Relaxed structures: amorphous SiO2/HfO2 with an oxide layer of 75% Ti and 25% Cs

Each slab has the added oxide between SiO2 below and HfO2 above. Learned potentials melted, quenched and relaxed it. DFT then relaxed only its middle, for up to 12 steps.

A slab (Cs2Hf24O109Si24Ti6), relaxed in r2SCAN:
165
Lattice="10.5 0 0 0 10.5 0 0 0 29" pbc="T T F"
O 4.651 5.591 5.348
O 7.371 4.934 5.376
O 1.428 1.684 5.623
O 9.384 2.866 5.618
O 2.756 3.813 5.584
O 6.246 7.569 5.563
O 9.777 0.232 5.888
Si 6.162 5.963 5.865
O 4.251 1.66 6.05
Si 10.389 1.69 6.192
O 6.855 2.518 6.228
Si 8.045 3.649 6.205
Si 3.29 5.213 6.167
O 2.093 6.323 6.179
O 6.211 10.37 6.189
Si 2.782 2.344 6.272
O 8.3 8.687 6.336
O 0.492 8.458 6.526
Si 6.706 8.83 6.509
Si 5.757 1.38 6.663
Si 9.676 9.382 6.772
Si 1.117 7.121 7.218
O 6.214 5.723 7.471
O 8.59 4.231 7.644
O 3.717 4.89 7.697
O 10.267 6.33 7.704
O 10.495 1.789 7.824
O 2.528 2.356 7.891
O 6.161 8.542 8.006
O 5.701 1.542 8.276
O 9.468 9.701 8.342
O 0.676 4.146 8.508
Si 9.78 4.975 8.47
Si 5.046 5.304 8.503
O 2.06 7.514 8.489
Si 1.121 2.605 8.665
O 4.135 9.426 9.237
O 5.643 4.037 9.337
O 4.717 6.675 9.319
Si 5.261 8.229 9.3
O 1.512 10.226 9.375
Si 6.039 2.463 9.576
Si 10.427 9.807 9.624
O 7.604 2.141 9.93
O 9.385 5.323 10.015
Si 1.519 7.52 10.051
O 1.08 2.167 10.197
O 0.082 8.29 10.188
Si 2.89 9.829 10.179
O 9.637 0.322 10.572
O 1.345 6.063 10.659
O 6.056 8.293 10.68
O 5.197 2.072 10.904
O 2.55 8.417 10.944
Si 8.272 1.083 10.987
O 3.221 0.448 11.288
Si 10.426 5.51 11.293
O 7.155 10.498 11.371
Si 1.296 2.793 11.675
O 2.904 3.101 11.672
Si 3.911 1.825 11.825
O 0.33 4.042 11.804
Si 6.705 9.053 11.953
O 8.726 1.904 12.296
O 9.98 6.433 12.504
O 7.923 8.18 12.494
O 1.034 1.798 12.945
O 5.597 9.201 13.117
Cs 5.13 5.353 13.318
O 4.115 1.711 13.424
O 6.568 2.127 13.631
Si 8.097 1.675 13.765
Hf 8.788 7.199 13.943
Cs 1.874 9.35 13.871
O 8.243 0.154 14.302
O 7.992 5.443 14.343
O 0.286 4.106 14.464
Si 5.287 1.744 14.563
Ti 0.501 2.337 14.633
O 8.933 2.617 14.782
Ti 5.626 9.01 14.984
O 2.769 5.68 15.145
O 7.002 7.742 15.145
O 4.118 8.091 15.201
O 9.696 8.533 15.246
O 5.407 0.328 15.306
Hf 8.997 4.517 15.75
O 10.469 6.074 15.702
O 0.093 0.877 15.814
O 1.903 2.805 15.815
O 5.309 2.812 15.756
Ti 1.463 4.751 15.872
Ti 9.123 10.296 15.941
Hf 3.316 6.995 16.687
O 1.662 8.163 16.813
O 7.968 0.757 17.035
O 5.957 8.869 17.039
O 5.245 5.954 17.091
Ti 6.724 7.122 17.06
Hf 10.231 7.549 17.101
O 7.757 3.75 17.183
O 10.387 3.771 17.159
O 8.436 6.413 17.162
Hf 6.443 2.155 17.361
O 2.083 5.465 17.561
O 9.316 9.291 17.609
O 1.839 0.149 17.677
Hf 1.208 1.994 17.688
O 5.245 0.71 18.238
O 3.635 7.877 18.543
O 5.255 3.294 18.629
O 10.1 1.902 18.887
O 2.636 2.453 18.908
Hf 8.864 3.612 18.933
O 6.329 7.262 18.923
Hf 5.366 9.146 18.929
Hf 1.871 9.183 18.903
O 0.758 7.276 18.991
Hf 8.819 0.284 19.114
O 7.623 2.053 19.178
Hf 5.407 5.371 19.162
Ti 1.622 5.691 19.399
Hf 4.311 1.788 19.585
O 0.164 4.648 19.69
O 7.206 4.7 19.735
O 7.1 9.835 19.735
O 3.49 5.068 19.764
O 0.119 9.877 19.758
O 3.608 10.095 19.766
O 1.828 0.799 21.376
O 5.322 0.797 21.37
O 8.831 0.801 21.368
O 1.828 6.048 21.372
O 5.326 6.048 21.372
O 8.829 6.051 21.369
O 1.826 3.526 21.566
O 5.323 3.527 21.561
O 8.825 3.529 21.562
O 1.829 8.774 21.564
O 5.324 8.777 21.568
O 8.828 8.78 21.564
Hf 0.075 4.645 21.855
Hf 3.575 4.646 21.857
Hf 7.075 4.646 21.855
Hf 0.079 9.897 21.857
Hf 3.576 9.895 21.861
Hf 7.076 9.894 21.855
Hf 1.826 2.061 22.957
Hf 5.324 2.06 22.951
Hf 8.826 2.059 22.95
Hf 1.826 7.31 22.955
Hf 5.326 7.309 22.956
Hf 8.827 7.312 22.952
O 0.076 0.771 23.327
O 3.577 0.772 23.33
O 7.077 0.77 23.321
O 0.076 6.022 23.324
O 3.575 6.021 23.327
O 7.077 6.021 23.324
O 0.073 3.212 23.381
O 3.576 3.213 23.383
O 7.073 3.21 23.377
O 0.077 8.464 23.381
O 3.575 8.462 23.388
O 7.076 8.462 23.381

A slab (Cs2Hf24O109Si24Ti6), relaxed in r2SCAN:
165
Lattice="10.5 0 0 0 10.5 0 0 0 30" pbc="T T F"
O 0.847 8.879 5.426
O 0.932 1.259 5.642
O 0.265 6.257 5.753
O 2.784 7.264 5.768
Si 1.23 7.497 6.196
O 1.045 3.868 6.347
Si 0.783 10.255 6.277
O 8.918 4.305 6.415
O 5.348 8.243 6.378
O 4.71 5.647 6.506
Si 4.135 7.156 6.625
Si 10.377 4.962 6.66
Si 1.398 2.364 6.771
O 9.794 10.191 6.874
O 8.168 1.87 6.997
O 2.973 2.084 7.072
O 4.761 0.127 7.163
O 6.418 3.913 7.193
O 2.071 10.156 7.295
Si 7.937 3.423 7.37
Si 5.804 9.42 7.447
O 7.31 9.97 7.378
Si 8.584 0.428 7.621
Si 3.33 0.616 7.702
Si 5.347 4.935 7.822
O 1.03 7.616 7.826
O 0.608 2.029 8.152
O 10.328 5.417 8.222
O 3.703 7.353 8.184
O 4.253 4.157 8.731
O 5.888 6.121 8.844
O 8.192 3.64 8.944
Si 0.256 6.779 8.991
O 5.713 8.797 8.95
O 9.165 0.664 9.142
Si 4.938 7.411 9.241
O 3.46 0.611 9.309
Si 10.488 1.482 9.54
O 9.585 7.76 9.612
Si 3.793 3.626 10.197
O 1.013 0.518 10.315
O 1.169 6.404 10.276
O 2.553 2.611 10.38
Si 8.605 3.351 10.441
O 10.09 2.726 10.501
Si 2.547 0.991 10.58
O 7.555 2.204 10.848
O 4.47 7.548 10.782
O 3.196 4.935 10.879
O 5.014 2.937 11.022
O 7.552 7.254 11.148
Si 8.908 8.17 11.05
O 8.422 4.654 11.349
O 8.335 9.681 11.34
Si 1.896 5.652 11.5
Si 6.233 2.199 11.748
O 3.028 0.417 11.992
O 6.074 0.617 12.064
O 5.388 5.571 12.134
Ti 7.201 5.786 12.099
Si 4.352 6.843 12.239
O 9.987 7.879 12.233
O 0.887 4.663 12.269
O 2.743 6.64 12.527
Si 7.438 10.329 12.536
O 6.697 3.014 13.112
O 1.128 2.118 13.196
O 8.306 0.936 13.378
Si 0.493 3.579 13.43
O 9.369 3.376 13.535
O 6.952 9.185 13.547
O 4.921 7.611 13.582
Ti 2.227 0.728 13.666
O 7.381 6.531 13.743
Si 8.067 2.473 13.885
Ti 0.156 8.216 13.928
Si 6.444 7.802 14.193
O 1.169 9.783 14.569
O 3.373 1.285 14.742
O 0.746 6.793 14.711
O 1.068 4.17 14.816
O 9.314 8.722 15.013
Cs 4.023 4.183 15.434
O 7.752 2.58 15.454
O 6.612 7.88 15.8
Ti 0.311 5.39 16.027
O 9.05 5.899 16.171
Ti 0.272 9.878 16.36
Cs 5.502 0.323 16.631
O 9.331 0.439 16.566
Hf 8.524 7.698 16.583
Hf 8.872 2.313 17.088
O 10.289 3.684 17.053
O 0.029 8.199 17.186
O 1.376 5.779 17.42
O 1.315 0.225 17.528
O 7.91 8.375 18.411
O 7.51 2.69 18.481
O 4.726 2.509 18.735
O 4.988 8.92 18.78
O 9.952 1.96 18.886
O 7.237 5.623 18.856
O 4.768 5.72 18.875
O 9.825 5.74 18.909
Hf 0.55 3.977 18.981
Hf 0.722 7.243 19.028
Hf 6.202 7.381 19.201
Ti 0.817 0.556 19.345
Hf 6.022 3.981 19.262
O 0.066 9.294 19.366
O 1.868 2.522 19.477
O 2.522 7.717 19.843
O 1.728 5.316 19.924
O 2.47 0.198 20.069
O 7.684 0.31 20.249
Hf 3.648 2.049 20.309
Hf 3.856 9.24 20.348
Hf 8.546 2.078 20.421
Hf 3.509 5.877 20.415
Hf 8.771 9.165 20.363
Hf 8.592 5.653 20.458
O 7.508 7.484 20.736
O 7.346 3.846 20.776
O 9.949 3.897 20.753
O 4.552 3.974 20.847
O 10.088 7.319 20.846
O 4.818 0.473 20.916
O 10.136 0.599 20.94
O 4.876 7.432 20.913
O 3.634 2.197 22.531
O 8.881 2.195 22.528
O 3.629 5.689 22.533
O 8.878 5.689 22.535
O 3.632 9.188 22.535
O 8.881 9.185 22.533
O 0.907 2.191 22.728
O 6.158 2.19 22.723
O 0.904 5.69 22.736
O 6.155 5.689 22.73
O 0.906 9.188 22.731
O 6.156 9.189 22.728
Hf 5.044 0.44 23.017
Hf 10.295 0.44 23.015
Hf 5.041 3.939 23.016
Hf 10.291 3.939 23.02
Hf 5.041 7.437 23.017
Hf 10.292 7.439 23.023
Hf 2.379 2.19 24.115
Hf 7.628 2.19 24.112
Hf 2.378 5.688 24.12
Hf 7.626 5.688 24.118
Hf 2.377 9.188 24.118
Hf 7.627 9.188 24.116
O 1.232 0.44 24.541
O 3.672 0.442 24.487
O 6.481 0.441 24.541
O 8.92 0.442 24.482
O 1.229 3.938 24.547
O 3.67 3.939 24.49
O 6.479 3.938 24.541
O 8.92 3.938 24.492
O 3.669 7.438 24.488
O 6.479 7.44 24.544
O 8.919 7.439 24.493
O 1.229 7.441 24.551
